Relaxed structures: P63/mmc Re(10-10) on C2/c SrAl4O7(100)

4 cells of Re(10-10) on 1 of SrAl4O7(100), with [1-210] along [001]; the film is strained by +1.3% and +0.6% in the plane and −0.4% along its normal. The learned potential PET-MAD placed the film on the substrate, for up to three pairs of terminations. DFT then relaxed up to 6 Å on each side of the interface, with the rest of the substrate held and the rest of the film rigid, and the same atoms of each slab alone.

The interface (Al24O42Re40Sr6), relaxed in r2SCAN+rVV10:
112
Lattice="5.5341 0 0 0 9.0115 0 0 0 43.2" pbc="T T F"
O 3.358 8.813 6.941
Sr 4.38 6.594 7.231
O 5.155 2.238 7.909
O 3.278 4.504 7.902
Al 4.396 0.752 8.04
O 0.365 4.993 8.063
Al 2.046 8.602 8.198
Al 4.732 3.768 8.52
O 2.351 6.946 8.547
Al 1.942 5.258 8.685
O 0.226 8.619 8.656
O 2.951 0.815 9.115
O 4.585 3.908 10.356
O 1.818 4.798 10.397
Al 0.209 8.197 10.542
Al 2.981 0.793 10.845
O 5.219 6.613 11.015
Al 0.226 4.976 11.209
O 4.569 0.251 11.292
Al 3.043 3.896 11.292
O 1.743 8.633 11.261
O 2.549 2.282 11.559
Sr 0.548 1.714 12.782
O 0.548 4.277 12.782
O 3.315 4.734 12.782
Sr 3.315 7.298 12.782
O 2.1 0.35 14.268
O 4.215 2.335 14.347
Al 3.673 3.968 14.302
Al 0.906 5.043 14.302
O 1.448 6.676 14.347
O 4.867 8.661 14.268
Al 3.674 0.784 14.886
Al 0.907 8.228 14.886
O 2.083 4.002 15.16
O 4.85 5.009 15.16
O 3.581 0.504 16.653
O 0.814 8.508 16.653
Al 1.991 3.722 16.927
Al 4.758 5.29 16.927
Al 1.992 0.538 17.511
O 1.449 2.171 17.466
O 3.564 4.156 17.545
O 0.797 4.856 17.545
O 4.216 6.841 17.466
Al 4.759 8.474 17.511
O 5.116 0.229 19.031
Sr 5.116 2.792 19.031
Sr 2.349 6.22 19.031
O 2.349 8.783 19.031
O 1.143 4.244 20.44
O 3.898 4.834 20.432
Al 2.75 0.554 20.534
O 3.122 2.217 20.482
Al 5.513 8.493 20.55
O 0.418 6.841 20.616
Al 2.683 3.762 21.095
Al 5.427 5.276 21.084
O 1.284 0.203 21.509
O 4.029 8.804 21.5
O 0.41 2.409 22.72
O 2.629 4.174 22.852
O 5.427 5.047 22.881
Al 0.967 0.891 23.132
Al 3.773 8.505 23.247
O 3.466 6.813 23.28
Al 1.008 3.775 23.47
Al 3.82 5.182 23.842
Sr 1.119 6.969 23.867
O 2.407 0.322 23.968
O 5.277 8.97 23.99
O 1.07 3.715 25.211
Re 2.457 0.232 26.23
Re 5.198 0.228 26.231
Re 2.542 4.807 26.263
Re 5.085 4.795 26.26
Re 3.837 2.433 27.014
Re 1.062 2.522 26.998
Re 1.077 6.983 27.02
Re 3.836 7.065 27.018
Re 1.064 0.304 28.503
Re 3.832 0.295 28.562
Re 1.064 4.759 28.601
Re 3.835 4.758 28.578
Re 2.45 2.519 29.319
Re 5.213 2.516 29.321
Re 2.447 7.018 29.342
Re 5.213 7.026 29.342
Re 2.445 0.257 30.922
Re 5.218 0.252 30.922
Re 2.446 4.776 30.936
Re 5.217 4.774 30.935
Re 1.064 2.52 31.709
Re 3.832 2.52 31.709
Re 1.064 7.026 31.709
Re 3.832 7.026 31.709
Re 1.065 0.265 33.31
Re 3.832 0.265 33.31
Re 1.065 4.771 33.31
Re 3.832 4.771 33.31
Re 2.448 2.516 34.11
Re 5.215 2.516 34.11
Re 2.448 7.022 34.11
Re 5.215 7.022 34.11
Re 2.447 0.266 35.686
Re 5.214 0.266 35.686
Re 2.447 4.771 35.686
Re 5.214 4.771 35.686
Re 1.065 2.517 36.311
Re 3.832 2.517 36.311
Re 1.065 7.022 36.311
Re 3.832 7.022 36.311

The strained slab of P63/mmc Re(10-10) alone (Re40), relaxed in r2SCAN+rVV10:
40
Lattice="5.5341 0 0 0 9.0115 0 0 0 23.04" pbc="T T F"
Re 2.443 0.268 6.554
Re 5.21 0.268 6.554
Re 2.443 4.774 6.554
Re 5.21 4.774 6.554
Re 1.059 2.521 7.156
Re 3.826 2.521 7.156
Re 1.059 7.027 7.156
Re 3.826 7.027 7.156
Re 1.059 0.267 8.783
Re 3.826 0.267 8.783
Re 1.059 4.773 8.783
Re 3.826 4.773 8.783
Re 2.442 2.521 9.508
Re 5.21 2.521 9.508
Re 2.442 7.026 9.508
Re 5.21 7.026 9.508
Re 2.443 0.268 11.146
Re 5.21 0.268 11.146
Re 2.443 4.773 11.146
Re 5.21 4.773 11.146
Re 1.059 2.521 11.902
Re 3.826 2.521 11.902
Re 1.059 7.027 11.902
Re 3.826 7.027 11.902
Re 1.06 0.266 13.503
Re 3.827 0.266 13.503
Re 1.06 4.772 13.503
Re 3.827 4.772 13.503
Re 2.442 2.517 14.303
Re 5.21 2.517 14.303
Re 2.442 7.023 14.303
Re 5.21 7.023 14.303
Re 2.442 0.266 15.879
Re 5.209 0.266 15.879
Re 2.442 4.772 15.879
Re 5.209 4.772 15.879
Re 1.06 2.517 16.504
Re 3.827 2.517 16.504
Re 1.06 7.023 16.504
Re 3.827 7.023 16.504
